Relaxed point defects in Sr2Bi2Se5 (P-3m1)

Each is one defect in a periodic cell, named by the atoms that it adds and removes. Nearby atoms may have rearranged, and its site needn't be the most stable one. Unless it was free, the lattice is the bulk crystal's, which may come from another functional.

One interstitial Se atom (Bi14Se36Sr14, charge -2), loosely relaxed in r2SCAN+rVV10:
64
Lattice="8.5392 7.3952 0 -2.1348 11.0927 0 0 0 16.909" pbc="T T T"
Se 4.27 7.389 0.002
Sr -0.04 2.382 1.796
Sr 0.102 9.878 1.796
Sr 2.093 13.625 1.792
Sr 6.414 13.559 1.832
Sr 2.102 6.132 1.864
Sr 6.441 6.138 1.863
Sr 4.27 9.896 1.862
Se -0.044 4.751 3.518
Se 0.005 12.34 3.517
Se 4.166 12.447 3.498
Se 6.593 16.075 3.502
Se 4.265 4.972 3.629
Se 2.189 8.596 3.628
Se 6.361 8.583 3.626
Bi 0.06 7.146 5.448
Bi 4.47 14.98 5.428
Bi 6.156 11.148 5.457
Bi 4.267 7.406 5.557
Bi 2.185 3.534 5.711
Bi -1.981 11.203 5.711
Bi 1.974 11.176 5.714
Se -0.021 9.325 6.95
Se -0.475 2.706 6.974
Se 6.484 6.223 7.035
Se 6.42 13.545 6.954
Se 2.626 13.851 6.953
Se 2.18 6.08 7.06
Se 4.168 9.866 7.088
Se 0.041 12.336 7.253
Se 0.003 4.925 9.843
Se 2.127 8.65 9.846
Se 6.398 8.602 9.848
Se 4.239 12.315 9.847
Se 6.381 16.04 9.845
Se 4.23 4.927 9.851
Se -0.031 12.32 10.242
Bi -0.01 7.4 11.292
Bi 4.261 7.39 11.304
Bi 6.404 11.084 11.292
Bi 4.256 14.783 11.298
Bi 2.126 3.77 11.438
Bi 8.463 7.351 11.44
Bi 2.19 11.05 11.432
Se 6.407 13.557 13.198
Se -0.046 2.48 13.268
Se 6.358 6.131 13.27
Se 2.127 6.205 13.264
Se 0.01 9.811 13.267
Se 4.311 9.843 13.258
Se 2.162 13.583 13.261
Sr -0.003 12.32 15.043
Sr -0.021 4.94 15.071
Sr 4.247 4.936 15.104
Sr 2.158 8.632 15.102
Sr 6.399 8.602 15.105
Sr 4.292 12.337 15.064
Sr 6.406 15.997 15.068
Se 2.094 3.692 16.84
Se -2.115 11.054 16.842
Se 2.162 11.126 16.834
Se 0.017 7.392 16.861
Se 6.395 11.084 16.857
Se 4.273 14.802 16.855

One interstitial Se atom (Bi14Se36Sr14), relaxed in r2SCAN+rVV10:
64
Lattice="8.5392 7.3952 0 -2.1348 11.0927 0 0 0 16.909" pbc="T T T"
Se 4.298 7.369 -0.001
Sr 0.003 2.43 1.808
Sr 2.124 6.135 1.814
Sr 6.422 6.118 1.822
Sr 0.034 9.828 1.787
Sr 4.287 9.834 1.806
Sr 6.41 13.483 1.774
Sr 2.104 13.564 1.762
Se 4.151 12.341 3.544
Se -0.007 4.861 3.622
Se 2.151 8.589 3.649
Se 0 12.288 3.59
Se 6.458 15.897 3.554
Se 4.229 4.91 3.655
Se 6.415 8.583 3.653
Bi 6.217 11.134 5.42
Bi 6.42 18.222 5.428
Bi 0.055 7.246 5.536
Bi 2.112 11.017 5.504
Bi 4.259 14.778 5.509
Bi 2.236 3.593 5.559
Bi 4.276 7.366 5.582
Se 2.209 6.103 7.047
Se 6.434 6.101 7.037
Se 0.019 9.717 6.977
Se 4.2 9.855 7.014
Se 2.243 13.532 6.998
Se 6.346 13.577 6.975
Se 0.847 1.695 7.231
Se -0.598 3.547 7.47
Se 4.31 4.919 9.831
Se 2.174 8.636 9.848
Se 6.456 8.605 9.841
Se 4.318 12.307 9.839
Se 6.466 16.019 9.839
Se 0.103 5.05 10.035
Se 0.139 12.297 10.014
Bi 4.338 7.38 11.3
Bi -2.083 11.069 11.346
Bi 6.464 11.087 11.336
Bi 4.343 14.779 11.292
Bi 2.25 3.714 11.412
Bi 0.082 7.471 11.404
Bi 2.246 11.062 11.39
Se 0.042 2.453 13.231
Se 6.452 6.141 13.217
Se 6.428 13.552 13.23
Se 2.203 6.174 13.258
Se 4.369 9.826 13.253
Se 0.052 9.896 13.292
Se 2.211 13.561 13.255
Sr 0.024 4.918 15.033
Sr 4.312 4.924 15.067
Sr 2.184 8.617 15.07
Sr 6.458 8.586 15.062
Sr 0.032 12.334 15.066
Sr 4.31 12.302 15.06
Sr 6.439 16.006 15.058
Se 2.131 3.701 16.87
Se 0.023 7.365 16.876
Se 6.429 11.048 16.868
Se -2.108 11.061 16.898
Se 2.163 11.076 16.878
Se 4.293 14.773 16.88

One interstitial Se atom (Bi14Se36Sr14, charge +2), relaxed in r2SCAN+rVV10:
64
Lattice="8.5392 7.3952 0 -2.1348 11.0927 0 0 0 16.909" pbc="T T T"
Se -0.006 7.387 0.007
Se 8.526 7.389 0.024
Se 6.374 11.102 0.015
Sr -0.017 2.495 1.818
Sr 2.141 6.206 1.836
Sr 6.388 6.159 1.828
Sr 4.234 9.876 1.832
Sr 2.081 13.599 1.802
Sr 6.372 13.604 1.812
Sr -0.006 9.871 1.865
Se 4.2 12.415 3.635
Se -0.023 5.022 3.681
Se 4.257 4.981 3.705
Se 6.386 8.644 3.682
Se 2.122 8.657 3.745
Se -0.027 12.382 3.672
Se 6.389 16.059 3.717
Bi 8.405 7.563 5.415
Bi 2.287 11.304 5.512
Bi 2.165 3.744 5.575
Bi -0.047 7.182 5.566
Bi 4.189 7.463 5.609
Bi 6.321 11.196 5.584
Bi 4.263 14.933 5.593
Se -0.116 2.664 6.935
Se 0.144 9.859 6.949
Se 2.119 6.156 7.093
Se 6.425 6.252 7.057
Se 4.26 9.945 7.082
Se 2.142 13.635 7.092
Se 6.363 13.569 7.101
Se -1.152 11.141 8.468
Se -0.024 4.921 9.804
Se 4.247 4.915 9.82
Se 2.115 8.554 9.82
Se 6.415 8.57 9.823
Se 4.255 12.226 9.837
Se 6.256 15.807 9.939
Se 0.185 12.339 9.998
Bi 4.286 7.35 11.241
Bi -0.086 7.338 11.321
Bi 6.45 11.028 11.302
Bi 2.108 3.911 11.378
Bi 2.29 10.876 11.413
Bi 4.189 14.589 11.358
Bi 6.284 18.295 11.458
Se -0.023 2.417 13.195
Se 2.133 6.11 13.191
Se 6.423 6.145 13.217
Se -0.014 9.788 13.224
Se 4.286 9.807 13.235
Se 2.05 13.486 13.226
Se 6.386 13.506 13.219
Sr -0.032 4.896 15.071
Sr 4.257 4.893 15.059
Sr 2.12 8.603 15.09
Sr 6.408 8.617 15.099
Sr -0.041 12.295 15.069
Sr 4.233 12.309 15.066
Sr 6.405 15.991 15.09
Se 2.104 3.718 16.893
Se 4.264 7.388 16.897
Se 2.108 11.083 16.906
Se 4.242 14.79 16.889

One interstitial Se atom (Bi14Se36Sr14, charge +4), relaxed in r2SCAN+rVV10:
64
Lattice="8.5392 7.3952 0 -2.1348 11.0927 0 0 0 16.909" pbc="T T T"
Se 2.128 3.717 0.016
Se 0.017 7.392 0.014
Se 4.253 7.383 0.017
Sr -0.01 2.488 1.818
Sr 6.392 6.143 1.811
Sr 0.024 9.861 1.815
Sr 4.241 9.872 1.814
Sr 6.409 13.528 1.808
Sr 2.159 13.574 1.807
Sr 2.132 6.167 1.886
Se 0.067 12.371 3.65
Se 6.408 15.943 3.65
Se 6.339 8.656 3.655
Se -0.019 4.946 3.784
Se 4.266 4.905 3.78
Se 2.146 8.64 3.781
Se 4.269 12.327 3.819
Bi -2.127 11.097 5.149
Bi 2.312 3.757 5.592
Bi -0.045 7.227 5.593
Bi 4.15 7.525 5.583
Bi 6.316 11.042 5.645
Bi 2.149 11.211 5.645
Bi 4.371 14.739 5.635
Se 0.035 2.269 6.984
Se 6.565 6.269 6.976
Se -0.16 9.948 7.003
Se 2.149 6.167 7.098
Se 4.219 9.891 7.146
Se 6.418 13.49 7.147
Se 2.203 13.6 7.146
Se -2.123 11.086 8.457
Se 4.199 4.888 9.759
Se -0.015 5 9.759
Se 2.187 8.596 9.76
Se 4.252 12.319 9.809
Se 6.562 8.541 9.903
Se -0.163 12.215 9.931
Se 6.37 16.224 9.922
Bi 2.029 3.756 11.27
Bi 4.262 7.28 11.258
Bi 0.091 7.447 11.264
Bi 2.255 10.957 11.323
Bi 6.448 11.258 11.312
Bi 4.084 14.725 11.314
Bi 8.524 7.395 11.759
Se 2.132 6.159 13.085
Se 4.257 9.848 13.125
Se 6.422 13.544 13.121
Se 2.139 13.584 13.125
Se -0.005 2.548 13.257
Se 6.335 6.117 13.257
Se 0.064 9.832 13.251
Sr 4.272 12.322 15.021
Sr 4.243 4.914 15.099
Sr -0.008 4.961 15.099
Sr 2.161 8.616 15.093
Sr 6.378 8.627 15.093
Sr 0.012 12.346 15.094
Sr 6.413 16 15.089
Se 0 0.001 16.907
Se 2.149 11.105 16.888
Se 6.386 11.096 16.893
Se 4.274 14.771 16.889

One interstitial Se atom (Bi14Se36Sr14, charge -1, atomic moments summing to 0.7 μB), relaxed in r2SCAN+rVV10:
64
Lattice="8.5392 7.3952 0 -2.1348 11.0927 0 0 0 16.909" pbc="T T T"
Se 2.126 11.093 0.021
Se 6.417 11.083 0.015
Se 4.266 14.813 0.016
Sr 0.013 2.429 1.835
Sr 2.135 6.143 1.766
Sr 6.422 6.173 1.839
Sr 4.299 9.821 1.821
Sr -0.01 9.855 1.836
Sr 2.125 13.543 1.837
Sr 6.426 13.575 1.824
Se 4.316 12.285 3.546
Se 0.029 4.879 3.578
Se 4.273 4.944 3.58
Se 2.138 8.58 3.568
Se 6.445 8.6 3.696
Se -0.008 12.285 3.679
Se 6.41 16.032 3.672
Bi 2.174 3.707 5.524
Bi 0.069 7.318 5.496
Bi 4.252 7.348 5.519
Bi 2.249 11.022 5.484
Bi 6.424 11.137 5.531
Bi 4.22 14.707 5.51
Bi -2.093 11.031 5.669
Se 6.239 5.985 6.944
Se 0.268 9.696 6.9
Se 0.057 2.62 6.977
Se 2.159 6.124 7.04
Se 4.346 9.835 7.02
Se 2.144 13.474 7.013
Se 6.412 13.581 7.019
Se -2.096 11.071 8.465
Se -0.008 4.91 9.886
Se 4.258 5.015 9.891
Se 2.055 8.655 9.884
Se 4.241 12.362 9.865
Se 6.339 15.863 9.934
Se 6.146 8.783 9.992
Se 0.162 12.517 9.971
Bi 8.487 7.46 11.246
Bi 2.183 3.79 11.4
Bi -0.021 7.352 11.377
Bi 4.157 7.468 11.415
Bi 2.147 11.139 11.388
Bi 6.335 11.165 11.402
Bi 4.222 14.776 11.382
Se -0.011 2.458 13.235
Se 6.407 6.204 13.228
Se -0.042 9.887 13.213
Se 4.265 9.91 13.332
Se 2.128 13.543 13.329
Se 6.374 13.605 13.325
Se 2.088 6.21 13.361
Sr -0.023 4.915 15.081
Sr 4.275 4.946 15.07
Sr 6.41 8.634 15.07
Sr 2.105 8.671 15.087
Sr -0.021 12.314 15.068
Sr 4.267 12.345 15.14
Sr 6.389 16.057 15.07
Se 2.135 3.676 16.89
Se -0.014 7.406 16.891
Se 4.277 7.397 16.886
Se 8.537 7.395 16.907

One interstitial Se atom (Bi14Se36Sr14, charge +1, atomic moments summing to 0.7 μB), relaxed in r2SCAN+rVV10:
64
Lattice="8.5392 7.3952 0 -2.1348 11.0927 0 0 0 16.909" pbc="T T T"
Se 2.073 3.661 0.003
Se 6.368 11.068 -0.001
Se 4.235 14.779 -0.002
Sr -0.036 2.434 1.838
Sr 2.1 6.15 1.821
Sr 6.378 6.153 1.824
Sr 4.25 9.842 1.826
Sr 0.001 9.854 1.817
Sr 2.098 13.55 1.827
Sr 6.384 13.557 1.815
Se -0.034 4.907 3.636
Se 4.251 12.329 3.627
Se 6.429 16.046 3.631
Se 4.244 4.941 3.657
Se 2.138 8.607 3.659
Se 6.381 8.601 3.684
Se -0.017 12.312 3.66
Bi 2.151 3.739 5.517
Bi 0.023 7.333 5.539
Bi 8.521 7.388 5.508
Bi 2.184 11.092 5.515
Bi 4.314 14.838 5.512
Bi 4.267 7.409 5.596
Bi 6.356 11.144 5.56
Se 0.062 9.778 6.948
Se 2.221 13.61 6.909
Se -0.042 2.527 6.964
Se 6.419 6.16 7.047
Se 6.405 13.568 7.049
Se 2.136 6.145 7.062
Se 4.27 9.873 7.065
Se -1.165 11.621 9.094
Se 0.77 12.753 9.627
Se -0.015 4.912 9.818
Se 2.085 8.627 9.833
Se 4.229 4.966 9.858
Se 6.253 8.563 9.883
Se 4.286 12.292 9.861
Se 6.248 15.954 9.882
Bi -0.065 7.395 11.304
Bi 4.167 7.382 11.34
Bi 6.449 11.076 11.323
Bi 2.138 3.834 11.394
Bi 2.273 11.014 11.416
Bi 4.198 14.71 11.367
Bi 8.248 7.244 11.485
Se -0.032 2.428 13.214
Se -0.036 9.837 13.186
Se 6.373 13.528 13.212
Se 2.042 6.148 13.255
Se 6.261 6.075 13.308
Se 4.268 9.851 13.257
Se 2.081 13.52 13.253
Sr -0.061 4.889 15.084
Sr 4.185 4.883 15.12
Sr 2.095 8.621 15.076
Sr 6.377 8.594 15.092
Sr -0.044 12.289 15.066
Sr 4.24 12.323 15.088
Sr 6.371 15.994 15.069
Se -0.029 7.378 16.888
Se 4.228 7.378 16.899
Se 2.112 11.082 16.892
Se 6.377 18.459 16.897

One interstitial Se atom (Bi14Se36Sr14, charge +3, atomic moments summing to 0.7 μB), relaxed in r2SCAN+rVV10:
64
Lattice="8.5392 7.3952 0 -2.1348 11.0927 0 0 0 16.909" pbc="T T T"
Se -0.001 7.387 0.013
Se 8.537 7.392 0.016
Se 6.372 11.101 0.014
Sr -0.009 2.491 1.807
Sr 6.385 6.146 1.806
Sr 2.14 6.195 1.844
Sr 4.225 9.868 1.818
Sr 2.103 13.586 1.802
Sr 6.379 13.583 1.803
Sr 0.004 9.87 1.851
Se -0.022 4.999 3.716
Se 4.263 4.953 3.728
Se 6.37 8.64 3.666
Se -0.007 12.375 3.672
Se 4.238 12.372 3.675
Se 6.385 16.028 3.697
Se 2.118 8.65 3.756
Bi 8.37 7.495 5.305
Bi -0.048 7.15 5.54
Bi 2.298 11.298 5.522
Bi 2.205 3.712 5.585
Bi 4.166 7.443 5.613
Bi 6.307 11.145 5.637
Bi 4.274 14.913 5.612
Se -0.064 2.526 6.963
Se 6.431 6.241 7.038
Se 0.11 9.899 6.984
Se 2.112 6.14 7.097
Se 4.248 9.922 7.107
Se 6.376 13.539 7.114
Se 2.161 13.622 7.114
Se -1.228 11.147 8.444
Se 4.23 4.923 9.801
Se -0.033 4.957 9.794
Se 2.139 8.572 9.8
Se 6.434 8.577 9.845
Se 4.258 12.248 9.824
Se 6.29 15.947 9.924
Se 0.116 12.299 9.959
Bi 4.285 7.356 11.224
Bi -0.079 7.393 11.311
Bi 6.449 11.07 11.296
Bi 4.167 14.624 11.334
Bi 2.079 3.939 11.37
Bi 2.313 10.877 11.403
Bi 8.373 7.263 11.583
Se -0.025 2.449 13.213
Se 2.123 6.116 13.173
Se 6.393 6.144 13.241
Se 0.002 9.814 13.228
Se 4.279 9.815 13.216
Se 2.088 13.523 13.182
Se 6.39 13.533 13.189
Sr -0.038 4.913 15.085
Sr 4.249 4.894 15.079
Sr 2.121 8.61 15.096
Sr 6.4 8.625 15.115
Sr -0.018 12.315 15.069
Sr 4.244 12.321 15.057
Sr 6.411 15.993 15.095
Se 2.109 3.717 16.9
Se 4.255 7.385 16.9
Se 2.118 11.091 16.898
Se 4.249 14.783 16.889
